Relaxed point defects in Bi12SnO20 (I23)

Each is one defect in a periodic cell, named by the atoms that it adds and removes. Nearby atoms may have rearranged, and its site needn't be the most stable one. Unless it was free, the lattice is the bulk crystal's, which may come from another functional.

Fe in place of one Sn atom (Bi24FeO40Sn, charge +2, atomic moments summing to 1.8 μB), loosely relaxed in HSE06:
66
Lattice="0 0 -10.2597 0 10.2597 0 10.2597 0 0" pbc="T T T"
O 6.491 2.62 -10.182
O 3.765 7.647 -10.178
Bi 1.841 3.336 -10.002
Bi 8.42 6.925 -10.005
O 9.309 0.951 -9.318
O 0.947 9.313 -9.308
O 2.504 5.065 -8.91
O 7.76 5.19 -8.912
Bi 3.335 0.26 -8.418
Bi 5.324 3.318 -8.419
Bi 4.935 6.947 -8.42
Bi 6.926 10.001 -8.417
O 2.062 2.062 -8.2
O 8.198 8.198 -8.2
O 5.065 1.352 -7.756
O 5.193 8.913 -7.754
O 10.18 3.761 -7.651
O 0.082 6.493 -7.644
O 7.109 3.153 -7.111
O 3.151 7.109 -7.108
Bi 0.26 1.842 -6.926
Bi 8.427 4.933 -6.946
Bi 1.842 5.326 -6.944
Bi 10.001 8.412 -6.924
O 7.647 0.086 -6.498
O 2.612 10.179 -6.5
O 3.999 3.998 -6.263
O 6.267 6.272 -6.264
Bi 6.946 1.842 -5.326
Bi 3.318 8.426 -5.327
O 1.35 2.503 -5.195
O 8.91 7.756 -5.188
O 8.915 2.504 -5.07
Sn 5.134 5.134 -5.128
O 1.348 7.76 -5.073
Bi 3.318 1.843 -4.937
Bi 6.941 8.42 -4.937
O 6.275 3.999 -3.996
O 3.998 6.266 -3.989
O 2.618 0.082 -3.77
O 7.644 10.178 -3.765
Bi 10.004 1.841 -3.335
Bi 1.843 4.933 -3.314
Bi 8.42 5.327 -3.316
Bi 0.257 8.418 -3.336
O 3.154 3.151 -3.152
O 7.105 7.106 -3.156
O 0.086 3.762 -2.613
O 10.179 6.498 -2.615
O 5.191 1.35 -2.503
O 5.072 8.91 -2.506
O 8.198 2.062 -2.065
O 2.063 8.197 -2.063
Bi 3.336 10 -1.852
Bi 6.927 0.257 -1.845
Bi 4.936 3.318 -1.834
Bi 5.324 6.941 -1.841
O 7.756 5.071 -1.35
O 2.506 5.193 -1.348
O 0.951 0.947 -0.95
O 9.316 9.311 -0.95
Bi 8.415 3.335 -0.261
Bi 1.843 6.926 -0.259
O 3.763 2.614 -0.081
O 6.497 7.643 -0.081
Fe 0.002 0.001 -0.001

Fe in place of one Sn atom (Bi24FeO40Sn, charge +1, atomic moments summing to 2.8 μB), relaxed in HSE06:
66
Lattice="0 0 -10.2597 0 10.2597 0 10.2597 0 0" pbc="T T T"
O 6.503 2.617 -10.168
O 3.756 7.648 -10.166
Bi 1.809 3.302 -10.032
Bi 8.449 6.958 -10.034
O 9.334 1.093 -9.326
O 0.929 9.168 -9.333
O 2.504 5.055 -8.906
O 7.758 5.202 -8.907
Bi 3.304 0.235 -8.441
Bi 5.317 3.315 -8.424
Bi 4.943 6.95 -8.426
Bi 6.958 10.028 -8.437
O 2.043 2.042 -8.215
O 8.218 8.22 -8.216
O 5.044 1.346 -7.784
O 5.215 8.919 -7.784
O 10.172 3.766 -7.641
O 0.089 6.491 -7.637
O 7.091 3.161 -7.092
O 3.168 7.101 -7.092
Bi 0.227 1.826 -6.963
Bi 8.419 4.947 -6.95
Bi 10.035 8.43 -6.958
Bi 1.846 5.311 -6.948
O 7.645 0.103 -6.503
O 2.614 10.161 -6.508
O 4.002 3.996 -6.26
O 6.266 6.274 -6.262
Bi 6.95 1.846 -5.31
Bi 3.31 8.42 -5.313
O 1.349 2.49 -5.217
O 8.911 7.769 -5.212
Sn 5.135 5.134 -5.128
Bi 3.314 1.847 -4.953
O 8.916 2.491 -5.045
O 1.345 7.773 -5.05
Bi 6.945 8.415 -4.95
O 6.27 3.996 -3.996
O 4.001 6.271 -3.993
O 2.619 0.1 -3.76
O 7.645 10.16 -3.757
Bi 10.036 1.83 -3.298
Bi 1.847 4.949 -3.314
Bi 8.415 5.312 -3.316
Bi 0.223 8.431 -3.298
O 3.17 3.16 -3.171
O 7.091 7.099 -3.172
O 0.094 3.769 -2.622
O 10.172 6.492 -2.623
O 5.213 1.343 -2.478
O 5.051 8.915 -2.481
O 8.219 2.04 -2.045
O 2.043 8.22 -2.047
Bi 6.957 0.231 -1.824
Bi 4.942 3.311 -1.832
Bi 5.319 6.945 -1.837
Bi 3.309 10.027 -1.827
O 7.756 5.059 -1.358
O 2.506 5.204 -1.356
O 0.939 1.095 -0.926
O 9.325 9.164 -0.932
Bi 8.446 3.309 -0.228
Bi 1.814 6.954 -0.231
O 3.754 2.612 -0.093
O 6.505 7.646 -0.094
Fe -0.001 0 -0.003

Fe in place of one Sn atom (Bi24FeO40Sn, atomic moments summing to 3.8 μB), relaxed in HSE06:
66
Lattice="0 0 -10.2597 0 10.2597 0 10.2597 0 0" pbc="T T T"
Fe 0.001 0.005 -10.259
O 6.495 2.625 -10.152
Bi 1.814 3.27 -10.066
Bi 8.444 6.987 -10.064
O 3.764 7.638 -10.149
O 9.154 0.881 -9.145
O 1.101 9.394 -9.139
O 2.459 5.02 -8.923
O 7.802 5.236 -8.923
Bi 3.255 0.186 -8.463
Bi 7.001 10.075 -8.456
Bi 5.287 3.303 -8.403
Bi 4.971 6.96 -8.403
O 2.013 2.022 -8.251
O 8.246 8.239 -8.249
O 5.036 1.362 -7.747
O 10.139 3.74 -7.658
O 0.12 6.516 -7.654
O 5.222 8.901 -7.744
O 7.083 3.194 -7.082
O 3.175 7.067 -7.083
Bi 0.197 1.791 -6.986
Bi 8.425 4.955 -6.955
Bi 1.84 5.302 -6.956
Bi 10.062 8.464 -6.979
O 7.645 0.103 -6.495
O 2.614 10.161 -6.499
O 3.995 4.008 -6.266
O 6.272 6.26 -6.266
Bi 6.953 1.837 -5.303
Bi 3.308 8.427 -5.307
O 1.349 2.475 -5.227
O 8.911 7.783 -5.22
Sn 5.134 5.132 -5.128
Bi 3.311 1.837 -4.961
O 8.916 2.474 -5.037
O 1.346 7.787 -5.042
Bi 6.948 8.423 -4.956
O 6.276 4.007 -3.992
O 3.994 6.257 -3.99
O 2.619 0.101 -3.768
O 7.646 10.158 -3.764
Bi 10.066 1.795 -3.273
Bi 1.842 4.955 -3.311
Bi 8.422 5.306 -3.311
Bi 0.198 8.468 -3.274
O 3.177 3.192 -3.182
O 7.084 7.066 -3.181
O 0.126 3.745 -2.604
O 10.14 6.518 -2.605
O 5.221 1.357 -2.513
O 5.041 8.896 -2.517
O 8.248 2.021 -2.011
O 2.015 8.24 -2.012
Bi 4.971 3.299 -1.854
Bi 5.291 6.955 -1.858
Bi 7.008 0.183 -1.801
Bi 3.267 10.076 -1.807
O 7.797 5.026 -1.343
O 2.466 5.239 -1.343
O 1.103 0.888 -1.112
O 9.162 9.384 -1.119
Bi 8.441 3.281 -0.197
Bi 1.82 6.981 -0.202
O 3.76 2.618 -0.112
O 6.499 7.64 -0.112

Fe in place of one Sn atom (Bi24FeO40Sn, charge -1, atomic moments summing to 4.8 μB), relaxed in HSE06:
66
Lattice="0 0 -10.2597 0 10.2597 0 10.2597 0 0" pbc="T T T"
Fe 0.006 0.003 -10.258
O 6.503 2.605 -10.14
Bi 1.793 3.233 -10.117
Bi 8.471 7.029 -10.113
O 3.76 7.651 -10.124
O 9.168 1.109 -9.167
O 1.113 9.18 -9.153
O 2.479 5.005 -8.912
O 7.776 5.246 -8.911
Bi 3.221 0.139 -8.471
Bi 7.02 10.108 -8.461
Bi 5.28 3.293 -8.42
Bi 4.985 6.957 -8.409
O 1.974 1.972 -8.29
O 8.29 8.284 -8.282
O 5.014 1.348 -7.784
O 5.259 8.901 -7.769
O 10.132 3.754 -7.66
O 0.134 6.507 -7.653
O 7.06 3.199 -7.064
O 3.206 7.051 -7.054
Bi 0.139 1.789 -7.037
Bi 8.412 4.976 -6.968
Bi 1.844 5.275 -6.967
Bi 10.117 8.464 -7.012
O 7.648 0.13 -6.501
O 2.606 10.129 -6.506
O 4 4 -6.261
O 6.266 6.262 -6.262
Bi 6.962 1.846 -5.281
O 1.35 2.48 -5.258
Bi 3.297 8.416 -5.275
O 8.907 7.781 -5.243
Sn 5.129 5.133 -5.128
Bi 3.298 1.846 -4.993
O 8.91 2.481 -5.016
O 1.347 7.783 -5.011
Bi 6.959 8.417 -4.982
O 6.268 4.006 -3.996
O 3.998 6.266 -3.994
O 2.61 0.129 -3.761
O 7.647 10.134 -3.759
Bi 1.846 4.982 -3.295
Bi 8.407 5.285 -3.299
Bi 10.113 1.795 -3.244
O 3.206 3.206 -3.21
O 7.061 7.062 -3.201
Bi 0.139 8.47 -3.226
O 0.139 3.753 -2.607
O 10.13 6.506 -2.604
O 5.253 1.359 -2.487
O 5.021 8.914 -2.478
O 8.287 1.978 -1.98
O 1.978 8.286 -1.976
Bi 7.015 0.153 -1.8
Bi 4.98 3.305 -1.846
Bi 5.287 6.968 -1.842
Bi 3.228 10.121 -1.797
O 7.771 5.014 -1.356
O 2.482 5.253 -1.35
O 1.108 1.087 -1.105
O 9.176 9.153 -1.086
O 3.754 2.606 -0.135
Bi 8.465 3.238 -0.149
Bi 1.8 7.023 -0.147
O 6.509 7.659 -0.127

Fe in place of one Sn atom (Bi24FeO40Sn, charge -2, atomic moments summing to 3.8 μB), loosely relaxed in HSE06:
66
Lattice="0 0 -10.2597 0 10.2597 0 10.2597 0 0" pbc="T T T"
Fe 10.258 0.018 -10.247
Bi 1.767 3.184 -10.186
O 6.51 2.612 -10.127
Bi 8.488 7.051 -10.144
O 3.762 7.64 -10.112
O 9.16 1.262 -9.071
O 1.152 9.091 -9.03
O 2.473 5.017 -8.915
O 7.769 5.262 -8.897
Bi 3.144 0.067 -8.496
Bi 6.996 10.143 -8.46
O 1.917 1.913 -8.355
Bi 5.262 3.269 -8.416
Bi 4.999 6.942 -8.406
O 8.334 8.34 -8.335
O 5.001 1.326 -7.807
O 5.291 8.883 -7.774
O 10.131 3.775 -7.642
O 0.124 6.505 -7.644
Bi 0.07 1.779 -7.092
O 3.231 7.045 -7.053
O 7.038 3.213 -7.047
Bi 8.41 4.994 -6.958
Bi 1.835 5.272 -6.977
Bi 10.157 8.482 -7.032
O 7.635 0.143 -6.5
O 2.603 10.116 -6.504
O 4.003 3.99 -6.266
O 6.253 6.262 -6.262
Bi 6.961 1.862 -5.263
O 8.884 7.748 -5.251
Bi 3.289 8.402 -5.27
O 1.358 2.5 -5.249
Sn 5.125 5.125 -5.132
Bi 3.288 1.857 -5.004
O 8.892 2.506 -4.998
O 1.36 7.754 -5.016
Bi 6.957 8.405 -4.986
O 6.263 4.001 -4
O 4.008 6.265 -3.996
O 2.621 0.14 -3.757
O 7.651 10.118 -3.754
Bi 1.849 4.998 -3.313
Bi 8.419 5.278 -3.301
Bi 10.175 1.788 -3.214
O 3.232 3.22 -3.218
O 7.046 7.056 -3.206
Bi 0.095 8.487 -3.171
O 0.14 3.772 -2.624
O 10.139 6.494 -2.613
O 5.288 1.352 -2.47
O 4.995 8.905 -2.473
O 8.342 1.926 -1.921
Bi 5 3.297 -1.851
O 1.938 8.337 -1.921
Bi 7.059 0.115 -1.781
Bi 5.282 6.963 -1.846
Bi 3.228 10.151 -1.789
O 7.764 5.012 -1.369
O 2.493 5.276 -1.373
O 1.147 1.232 -1.189
O 9.167 9.049 -1.188
O 3.754 2.609 -0.154
Bi 8.484 3.23 -0.103
Bi 1.794 7.012 -0.107
O 6.513 7.656 -0.141

Fe in place of one Sn atom (Bi24FeO40Sn, charge -3, atomic moments summing to 3.2 μB), loosely relaxed in HSE06:
66
Lattice="0 0 -10.2597 0 10.2597 0 10.2597 0 0" pbc="T T T"
Fe 0.006 0.012 -10.25
Bi 1.763 3.185 -10.194
Bi 8.486 7.05 -10.174
O 6.501 2.599 -10.119
O 3.763 7.652 -10.116
O 9.111 1.214 -9.063
O 1.204 9.09 -9.08
O 2.508 5.016 -8.91
O 7.76 5.286 -8.895
Bi 3.178 0.07 -8.504
Bi 7.022 10.154 -8.489
O 1.902 1.901 -8.367
Bi 5.255 3.283 -8.419
Bi 4.991 6.942 -8.415
O 8.362 8.356 -8.366
O 5.003 1.348 -7.758
O 5.299 8.883 -7.767
O 10.116 3.763 -7.655
O 0.142 6.506 -7.654
Bi 0.075 1.771 -7.076
O 7.035 3.228 -7.036
Bi 8.41 4.998 -6.958
Bi 1.841 5.257 -6.976
O 3.227 7.037 -7.03
Bi 10.157 8.482 -7.04
O 7.661 0.15 -6.503
O 2.582 10.111 -6.504
O 3.996 4.003 -6.263
O 6.254 6.269 -6.256
Bi 6.96 1.841 -5.269
O 1.356 2.523 -5.263
O 8.886 7.745 -5.284
Bi 3.284 8.419 -5.268
Sn 5.129 5.128 -5.131
Bi 3.283 1.843 -5.012
O 8.889 2.51 -4.967
O 1.356 7.758 -4.987
Bi 6.959 8.424 -4.997
O 6.28 4.017 -4.003
O 4.007 6.251 -3.985
O 2.598 0.156 -3.756
O 7.684 10.121 -3.764
Bi 1.854 4.988 -3.317
Bi 8.415 5.269 -3.307
Bi 10.161 1.777 -3.213
O 3.236 3.224 -3.232
O 7.053 7.056 -3.212
Bi 0.085 8.486 -3.19
O 0.152 3.76 -2.608
O 10.126 6.501 -2.588
O 5.284 1.355 -2.483
O 4.98 8.891 -2.492
O 8.356 1.895 -1.892
O 1.909 8.362 -1.909
Bi 7.052 0.076 -1.771
Bi 4.999 3.296 -1.838
Bi 5.276 6.947 -1.84
Bi 3.237 10.158 -1.78
O 7.749 4.981 -1.373
O 2.507 5.293 -1.381
O 1.17 1.234 -1.158
O 9.104 9.07 -1.172
O 3.757 2.596 -0.144
Bi 8.481 3.215 -0.098
Bi 1.782 7.029 -0.108
O 6.505 7.682 -0.14

Fe in place of one Sn atom (Bi24FeO40Sn, charge -4, atomic moments summing to 3.8 μB), relaxed in HSE06:
66
Lattice="0 0 -10.2597 0 10.2597 0 10.2597 0 0" pbc="T T T"
Fe 0.014 0.009 -10.251
Bi 1.759 3.172 -10.2
Bi 8.482 7.053 -10.184
O 6.505 2.588 -10.11
O 3.757 7.659 -10.106
O 1.233 9.106 -9.091
O 9.121 1.188 -9.039
O 2.54 5.017 -8.909
O 7.749 5.309 -8.894
Bi 3.185 0.048 -8.513
Bi 7.017 10.144 -8.502
O 1.901 1.893 -8.369
Bi 5.238 3.28 -8.429
Bi 4.98 6.928 -8.414
O 8.381 8.36 -8.378
O 5.308 8.874 -7.759
O 5.019 1.346 -7.734
O 10.101 3.758 -7.673
O 0.161 6.505 -7.662
Bi 0.063 1.753 -7.088
O 7.023 3.251 -7.027
Bi 8.417 4.999 -6.96
Bi 1.835 5.234 -6.978
O 3.234 7.017 -7.004
Bi 10.158 8.484 -7.03
O 7.673 0.164 -6.508
O 2.566 10.107 -6.5
O 3.999 4.008 -6.27
O 6.244 6.287 -6.25
Bi 6.949 1.839 -5.281
O 1.35 2.549 -5.251
O 8.885 7.742 -5.298
Bi 3.281 8.428 -5.263
Sn 5.128 5.13 -5.134
Bi 3.271 1.831 -5.021
O 1.353 7.756 -4.972
Bi 6.957 8.436 -4.995
O 8.877 2.523 -4.943
O 6.289 4.026 -4.011
O 4.023 6.244 -3.965
O 2.575 0.168 -3.754
O 7.725 10.124 -3.767
Bi 1.846 4.979 -3.327
Bi 8.425 5.261 -3.318
Bi 10.146 1.768 -3.234
O 3.249 3.233 -3.242
O 7.061 7.058 -3.207
Bi 0.064 8.491 -3.197
O 0.159 3.756 -2.598
O 10.125 6.499 -2.562
O 5.301 1.36 -2.498
O 4.958 8.884 -2.508
O 8.365 1.875 -1.872
O 1.888 8.385 -1.898
Bi 7.043 0.058 -1.769
Bi 5.003 3.302 -1.839
Bi 5.269 6.939 -1.832
Bi 3.237 10.161 -1.773
O 7.734 4.952 -1.382
O 2.522 5.32 -1.394
O 9.092 9.082 -1.17
O 1.181 1.238 -1.143
O 3.762 2.589 -0.148
Bi 8.479 3.22 -0.109
Bi 1.775 7.025 -0.12
O 6.503 7.715 -0.138
